Relaxed point defects in Ti3Pt7 (C2/m)

Each is one defect in a periodic cell, named by the atoms that it adds and removes. Nearby atoms may have rearranged, and its site needn't be the most stable one. Unless it was free, the lattice is the bulk crystal's, which may come from another functional.

One interstitial H atom (HPt28Ti12), relaxed in r2SCAN with the lattice free:
41
Lattice="-5.9666 -1.9707 -5.4214 7.1206 -5.9114 -0.0026 -1.1546 -7.8823 5.4242" pbc="T T T"
Pt -0.427 -5.901 -4.395
Pt -4.817 -3.933 -3.746
Ti -2.041 -7.863 -3.42
Ti -2.057 -3.962 -3.421
Pt 0.598 -7.87 -2.747
Ti -3.899 -5.903 -2.061
Ti 3.195 -7.869 -2.018
Pt -1.129 -9.84 -1.749
Pt -1.12 -5.899 -1.728
Pt -1.073 -1.957 -1.7
Pt 1.608 -9.847 -1.089
Pt -5.514 -7.857 -1.093
Pt 1.61 -5.891 -1.09
Pt -2.712 -11.817 -0.692
Pt -2.713 -7.867 -0.688
Pt 4.415 -5.899 -0.674
Pt -2.707 -3.933 -0.676
Ti 0.014 -11.818 -0.028
Ti 0.017 -7.869 -0.034
Ti 0.015 -3.921 -0.026
Pt -4.385 -9.841 0.549
Pt 2.741 -11.811 0.626
Pt 2.752 -7.868 0.631
Pt 2.737 -3.935 0.632
Pt -1.522 -9.842 0.989
Pt 5.531 -7.871 1.033
Pt -1.581 -5.901 1.029
Pt 1.151 -13.78 1.673
Pt 1.165 -9.839 1.674
Pt 1.149 -5.905 1.668
Ti 3.925 -9.85 1.997
Ti -3.209 -7.839 2.005
H -3.563 -9.841 2.253
Pt -0.563 -11.813 2.675
Pt -0.559 -7.871 2.671
Pt -0.564 -3.932 2.683
Ti 2.072 -11.815 3.362
Ti 2.071 -7.87 3.368
Pt 4.845 -11.818 3.693
Pt 0.465 -9.861 4.325
Ti -1.141 -7.878 5.387

One interstitial N atom (NPt56Ti24), relaxed in r2SCAN with the lattice free:
81
Lattice="1.1514 -7.8572 -5.441 -1.1514 -7.8573 5.441 -14.2738 0 -0.009" pbc="T T T"
Pt -10.377 -7.872 -4.842
Pt -7.571 -7.879 -4.385
Pt -12.135 -5.894 -3.962
Pt -11.983 -9.802 -3.751
Pt -4.842 -7.856 -3.729
Ti -9.149 -5.894 -3.478
Ti -9.198 -9.807 -3.411
Ti -2.075 -7.857 -3.424
Pt -6.543 -9.822 -2.712
Pt 0.562 -7.851 -2.722
Pt -6.558 -5.894 -2.719
Pt 0.562 -3.937 -2.722
N -10.689 -5.894 -2.358
Ti -11.065 -11.763 -2.064
Ti -11.021 -7.814 -2.058
Ti -11.021 -3.974 -2.058
Ti -3.923 -9.819 -2.036
Ti -3.921 -5.894 -2.039
Pt -8.274 -11.784 -1.695
Pt -1.151 -9.807 -1.725
Pt -8.245 -7.87 -1.689
Pt -1.211 -5.894 -1.745
Pt -8.245 -3.918 -1.689
Pt -12.659 -13.751 -1.137
Pt -5.53 -11.785 -1.06
Pt -12.693 -9.827 -1.078
Pt -5.529 -7.852 -1.058
Pt -5.529 -3.936 -1.058
Pt -12.693 -1.961 -1.078
Pt -12.848 -5.894 -0.989
Pt -9.883 -13.751 -0.679
Pt -2.734 -11.781 -0.686
Pt -9.877 -9.808 -0.679
Pt -2.745 -7.866 -0.654
Pt -2.745 -3.922 -0.654
Pt -9.877 -1.98 -0.679
Pt -9.748 -5.894 -0.426
Ti -7.149 -13.751 0
Ti -0.01 -11.783 -0.031
Ti -7.138 -9.816 -0.003
Ti -0.001 -7.869 -0.007
Ti -7.097 -5.894 0.023
Ti -0.001 -3.919 -0.007
Ti -7.138 -1.972 -0.003
Pt -4.423 -13.751 0.646
Pt -11.528 -11.774 0.599
Pt -11.527 -7.871 0.638
Pt -11.527 -3.917 0.638
Pt -4.406 -9.822 0.662
Pt -4.387 -5.894 0.666
Pt -4.406 -1.966 0.662
Pt -1.67 -13.751 1.044
Pt -1.596 -5.894 1.047
Pt -8.723 -11.766 1.056
Pt -1.607 -9.84 1.051
Pt -8.72 -7.904 1.091
Pt -8.72 -3.884 1.091
Pt -1.607 -1.948 1.051
Pt -5.993 -11.789 1.712
Pt -13.134 -9.843 1.69
Pt -5.985 -7.851 1.712
Pt -13.096 -5.894 1.73
Pt -5.985 -3.937 1.712
Ti -3.226 -11.788 2.017
Ti -10.35 -9.838 2.03
Ti -3.209 -7.864 2.029
Ti -10.357 -5.894 2.05
Ti -3.209 -3.924 2.029
Pt -7.695 -9.823 2.729
Pt -0.584 -7.869 2.692
Pt -7.705 -5.894 2.733
Pt -0.584 -3.919 2.692
Ti -5.074 -9.827 3.405
Ti -12.216 -7.882 3.377
Ti -5.073 -5.894 3.402
Pt -2.303 -9.838 3.716
Pt -9.425 -7.861 3.746
Pt -2.299 -5.894 3.707
Pt -6.681 -7.861 4.381
Pt -3.886 -7.865 4.755
Ti -1.161 -7.862 5.41

One interstitial O atom (OPt56Ti24), relaxed in r2SCAN with the lattice free:
81
Lattice="1.1524 -7.8436 -5.4526 -1.1524 -7.8436 5.4525 -14.2856 0 -0.0089" pbc="T T T"
Pt -10.38 -7.846 -4.852
Pt -7.579 -7.876 -4.394
Pt -12.2 -5.884 -4.034
Pt -11.991 -9.768 -3.754
Pt -4.848 -7.845 -3.734
Ti -9.085 -5.884 -3.537
Ti -9.217 -9.779 -3.412
Ti -2.08 -7.842 -3.432
Pt -6.547 -9.8 -2.71
Pt 0.576 -7.824 -2.722
Pt -6.563 -5.884 -2.723
Pt 0.576 -3.943 -2.722
O -10.597 -5.884 -2.446
Ti -11.075 -11.746 -2.072
Ti -11.039 -7.773 -2.05
Ti -11.039 -3.994 -2.05
Ti -3.927 -9.798 -2.039
Ti -3.922 -5.884 -2.039
Pt -1.217 -5.884 -1.75
Pt -8.276 -11.754 -1.693
Pt -1.15 -9.783 -1.731
Pt -8.266 -7.841 -1.687
Pt -8.266 -3.926 -1.687
Pt -12.66 -13.727 -1.155
Pt -5.533 -11.762 -1.061
Pt -12.696 -9.808 -1.082
Pt -5.538 -7.835 -1.056
Pt -5.538 -3.933 -1.056
Pt -12.696 -1.959 -1.082
Pt -12.878 -5.884 -0.96
Pt -9.886 -13.727 -0.69
Pt -2.736 -11.757 -0.693
Pt -9.896 -9.779 -0.69
Pt -9.896 -1.989 -0.69
Pt -2.748 -7.854 -0.65
Pt -2.748 -3.914 -0.65
Pt -9.78 -5.884 -0.35
Ti -7.151 -13.727 -0.003
Ti -0.021 -11.763 -0.04
Ti -7.138 -9.789 -0.002
Ti -0.003 -7.878 -0.005
Ti -7.108 -5.884 0.032
Ti -0.003 -3.89 -0.005
Ti -7.138 -1.978 -0.002
Pt -4.442 -13.727 0.645
Pt -11.532 -11.765 0.601
Pt -11.547 -7.86 0.643
Pt -11.547 -3.908 0.643
Pt -4.411 -9.803 0.664
Pt -4.385 -5.884 0.668
Pt -4.411 -1.965 0.664
Pt -1.709 -13.727 1.048
Pt -1.585 -5.884 1.045
Pt -8.731 -11.735 1.059
Pt -1.608 -9.833 1.056
Pt -8.724 -7.913 1.1
Pt -8.724 -3.855 1.1
Pt -1.608 -1.934 1.056
Pt -6 -11.766 1.719
Pt -13.143 -9.844 1.698
Pt -5.989 -7.834 1.718
Pt -13.108 -5.884 1.733
Pt -5.989 -3.933 1.718
Ti -3.233 -11.769 2.02
Ti -10.37 -9.832 2.04
Ti -3.21 -7.849 2.032
Ti -3.21 -3.918 2.032
Ti -10.352 -5.884 2.076
Pt -7.699 -9.812 2.743
Pt -0.584 -7.861 2.696
Pt -7.71 -5.884 2.742
Pt -0.584 -3.906 2.696
Ti -5.079 -9.814 3.414
Ti -12.228 -7.866 3.38
Ti -5.075 -5.884 3.414
Pt -2.302 -9.828 3.721
Pt -2.299 -5.884 3.708
Pt -9.428 -7.857 3.759
Pt -6.686 -7.849 4.392
Pt -3.888 -7.854 4.759
Ti -1.173 -7.848 5.412

One interstitial F atom (FPt56Ti24), relaxed in r2SCAN with the lattice free:
81
Lattice="1.1514 -7.8499 -5.4557 -1.1514 -7.85 5.4557 -14.2965 0 -0.0136" pbc="T T T"
Pt -10.486 -7.852 -5.225
Pt -7.464 -7.852 -4.484
Pt -11.989 -9.791 -3.805
Pt -11.989 -5.914 -3.805
Pt -4.794 -7.852 -3.745
Ti -9.237 -9.825 -3.449
Ti -2.075 -7.852 -3.442
Ti -9.237 -5.879 -3.449
F -9.737 -7.852 -2.997
Pt 0.573 -7.852 -2.766
Pt -6.564 -9.787 -2.745
Pt -6.564 -5.918 -2.745
Ti -11.065 -11.751 -2.074
Ti -11.065 -3.954 -2.074
Ti -3.903 -9.819 -2.046
Ti -3.903 -5.886 -2.046
Ti -11.279 -7.852 -1.889
Pt -8.281 -11.729 -1.723
Pt -1.137 -9.824 -1.75
Pt -1.137 -5.881 -1.75
Pt -8.281 -3.976 -1.723
Pt -7.995 -7.852 -1.378
Pt -12.719 -13.65 -1.14
Pt -5.533 -11.752 -1.073
Pt -12.707 -9.856 -1.102
Pt -5.375 -7.852 -1.079
Pt -12.707 -5.849 -1.102
Pt -5.533 -3.953 -1.073
Pt -12.719 -2.055 -1.14
Pt -9.875 -13.718 -0.687
Pt -2.729 -11.784 -0.686
Pt -9.889 -9.794 -0.651
Pt -2.671 -7.852 -0.679
Pt -9.889 -5.911 -0.651
Pt -2.729 -3.921 -0.686
Pt -9.875 -1.987 -0.687
Ti -7.147 -13.723 -0.009
Ti -0.01 -11.8 -0.022
Ti -7.113 -9.824 0.026
Ti -14.285 -7.852 -0.028
Ti -7.113 -5.881 0.026
Ti -0.01 -3.905 -0.022
Ti -7.147 -1.982 -0.008
Pt -4.394 -13.732 0.63
Pt -4.394 -1.973 0.63
Pt -11.538 -11.792 0.653
Pt -4.404 -9.827 0.675
Pt -11.538 -7.852 0.67
Pt -4.404 -5.878 0.675
Pt -11.538 -3.913 0.653
Pt -1.597 -13.754 1.026
Pt -1.608 -9.819 1.035
Pt -1.608 -5.886 1.035
Pt -1.597 -1.951 1.026
Pt -8.735 -11.779 1.058
Pt -8.777 -7.852 1.144
Pt -8.735 -3.926 1.058
Pt -5.991 -11.803 1.714
Pt -13.163 -9.828 1.655
Pt -5.995 -7.852 1.725
Pt -13.163 -5.877 1.655
Pt -5.991 -3.901 1.714
Ti -3.21 -11.789 2.015
Ti -10.35 -9.838 2.047
Ti -3.219 -7.852 2.008
Ti -10.35 -5.867 2.047
Ti -3.21 -3.916 2.015
Pt -0.589 -11.789 2.673
Pt -7.71 -9.834 2.738
Pt -0.58 -7.852 2.688
Pt -7.71 -5.871 2.738
Pt -0.589 -3.916 2.673
Ti -12.232 -7.852 3.313
Ti -5.082 -9.82 3.399
Ti -5.082 -5.885 3.399
Pt -2.303 -9.802 3.709
Pt -9.462 -7.852 3.719
Pt -2.303 -5.902 3.709
Pt -6.706 -7.852 4.389
Pt -3.91 -7.852 4.76
Ti -1.173 -7.852 5.398

One interstitial C atom (CPt56Ti24), relaxed in r2SCAN with the lattice free:
81
Lattice="1.1444 -7.8832 -5.4288 -1.1444 -7.8832 5.4288 -14.2454 0 -0.0214" pbc="T T T"
Pt -10.366 -7.896 -4.833
Pt -7.565 -7.885 -4.369
Pt -12.091 -5.914 -3.968
Pt -11.97 -9.844 -3.768
Pt -4.84 -7.882 -3.724
Ti -9.159 -9.849 -3.42
Ti -2.07 -7.879 -3.416
Ti -9.24 -5.914 -3.403
Pt -6.536 -9.859 -2.711
Pt 0.549 -7.892 -2.737
Pt -6.557 -5.914 -2.704
C -10.887 -5.914 -2.218
Ti -11.037 -11.803 -2.073
Ti -10.991 -7.958 -2.084
Ti -10.991 -3.869 -2.083
Ti -3.913 -9.852 -2.037
Ti -3.919 -5.914 -2.039
Pt -8.255 -11.834 -1.693
Pt -1.15 -9.85 -1.732
Pt -8.243 -7.906 -1.697
Pt -1.141 -5.914 -1.704
Pt -8.243 -3.921 -1.697
Pt -12.635 -13.797 -1.155
Pt -5.518 -11.827 -1.06
Pt -12.668 -9.862 -1.094
Pt -5.519 -7.884 -1.058
Pt -12.674 -5.914 -1.09
Pt -5.519 -3.943 -1.058
Pt -12.668 -1.965 -1.094
Pt -9.871 -13.797 -0.672
Pt -2.729 -11.823 -0.686
Pt -9.843 -9.866 -0.664
Pt -2.729 -7.885 -0.673
Pt -2.729 -3.942 -0.673
Pt -9.843 -1.961 -0.664
Pt -9.739 -5.914 -0.465
Ti -7.137 -13.797 0.003
Ti -0.01 -11.826 -0.033
Ti -7.124 -9.861 0.002
Ti -14.234 -7.881 -0.044
Ti -7.081 -5.914 0.011
Ti -14.234 -3.946 -0.044
Ti -7.124 -1.966 0.002
Pt -11.511 -11.815 0.595
Pt -4.41 -13.797 0.653
Pt -4.394 -9.858 0.655
Pt -11.496 -7.906 0.655
Pt -4.378 -5.914 0.656
Pt -11.496 -3.922 0.655
Pt -4.394 -1.969 0.655
Pt -1.658 -13.797 1.037
Pt -1.602 -9.859 1.034
Pt -1.6 -5.914 1.043
Pt -1.602 -1.968 1.034
Pt -8.709 -11.825 1.059
Pt -8.698 -7.914 1.076
Pt -8.698 -3.913 1.076
Pt -5.984 -11.828 1.705
Pt -13.114 -9.867 1.661
Pt -5.968 -7.879 1.704
Pt -13.1 -5.914 1.656
Pt -5.968 -3.948 1.704
Ti -3.214 -11.831 2.013
Ti -10.303 -9.861 2.009
Ti -3.203 -7.89 2.015
Ti -10.335 -5.914 2.047
Ti -3.203 -3.937 2.015
Pt -0.595 -11.818 2.692
Pt -7.68 -9.852 2.718
Pt -0.576 -7.891 2.682
Pt -7.682 -5.914 2.721
Pt -0.576 -3.937 2.682
Ti -5.057 -9.858 3.392
Ti -12.182 -7.907 3.356
Ti -5.057 -5.914 3.393
Pt -2.295 -9.86 3.697
Pt -9.4 -7.877 3.736
Pt -2.288 -5.914 3.694
Pt -6.662 -7.883 4.368
Pt -3.873 -7.888 4.743
Ti -1.154 -7.884 5.396

One interstitial B atom (BPt56Ti24), relaxed in r2SCAN with the lattice free:
81
Lattice="1.1452 -7.8967 -5.4272 -1.1452 -7.8967 5.4272 -14.2434 0 -0.0188" pbc="T T T"
Pt -10.368 -7.903 -4.834
Pt -7.559 -7.898 -4.364
Pt -12.081 -5.924 -3.941
Pt -11.97 -9.866 -3.772
Pt -4.834 -7.896 -3.723
Ti -9.147 -9.876 -3.421
Ti -2.067 -7.893 -3.414
Ti -9.22 -5.924 -3.404
Pt -6.531 -9.877 -2.713
Pt 0.549 -7.907 -2.728
Pt -6.553 -5.924 -2.699
B -10.946 -5.924 -2.179
Ti -11.034 -11.829 -2.068
Ti -10.994 -8.054 -2.079
Ti -10.994 -3.794 -2.079
Ti -3.909 -9.871 -2.035
Ti -3.92 -5.924 -2.041
Pt -8.248 -11.857 -1.696
Pt -1.154 -9.871 -1.73
Pt -8.242 -7.926 -1.694
Pt -1.153 -5.924 -1.712
Pt -8.242 -3.921 -1.694
Pt -12.631 -13.82 -1.142
Pt -5.514 -11.848 -1.061
Pt -12.673 -9.894 -1.092
Pt -5.515 -7.898 -1.06
Pt -12.712 -5.924 -1.06
Pt -5.515 -3.949 -1.06
Pt -12.673 -1.953 -1.092
Pt -9.863 -13.82 -0.674
Pt -2.728 -11.846 -0.684
Pt -9.83 -9.899 -0.655
Pt -2.728 -7.9 -0.672
Pt -2.728 -3.947 -0.672
Pt -9.83 -1.949 -0.655
Pt -9.752 -5.924 -0.479
Ti -7.134 -13.82 0.003
Ti -0.011 -11.853 -0.024
Ti -7.117 -9.88 0.001
Ti -14.237 -7.911 -0.04
Ti -7.078 -5.924 0.005
Ti -14.237 -3.936 -0.04
Ti -7.117 -1.967 0.001
Pt -11.513 -11.841 0.594
Pt -11.498 -7.916 0.649
Pt -11.498 -3.931 0.649
Pt -4.406 -13.82 0.652
Pt -4.392 -9.874 0.655
Pt -4.377 -5.924 0.653
Pt -4.392 -1.973 0.655
Pt -1.65 -13.82 1.036
Pt -1.602 -9.877 1.036
Pt -1.591 -5.924 1.037
Pt -1.602 -1.97 1.036
Pt -8.705 -11.846 1.063
Pt -8.695 -7.922 1.069
Pt -8.695 -3.925 1.069
Pt -5.979 -11.848 1.704
Pt -13.116 -9.878 1.655
Pt -5.965 -7.892 1.701
Pt -13.094 -5.924 1.665
Pt -5.965 -3.955 1.701
Ti -3.213 -11.851 2.014
Ti -10.292 -9.868 2.006
Ti -3.202 -7.899 2.012
Ti -10.334 -5.924 2.043
Ti -3.202 -3.948 2.012
Pt -0.597 -11.837 2.699
Pt -7.676 -9.867 2.715
Pt -0.579 -7.897 2.681
Pt -7.678 -5.924 2.717
Pt -0.579 -3.95 2.681
Ti -5.054 -9.872 3.392
Ti -12.18 -7.915 3.359
Ti -5.057 -5.924 3.391
Pt -2.299 -9.873 3.697
Pt -9.393 -7.887 3.731
Pt -2.288 -5.924 3.694
Pt -6.659 -7.896 4.367
Pt -3.873 -7.898 4.743
Ti -1.156 -7.891 5.403
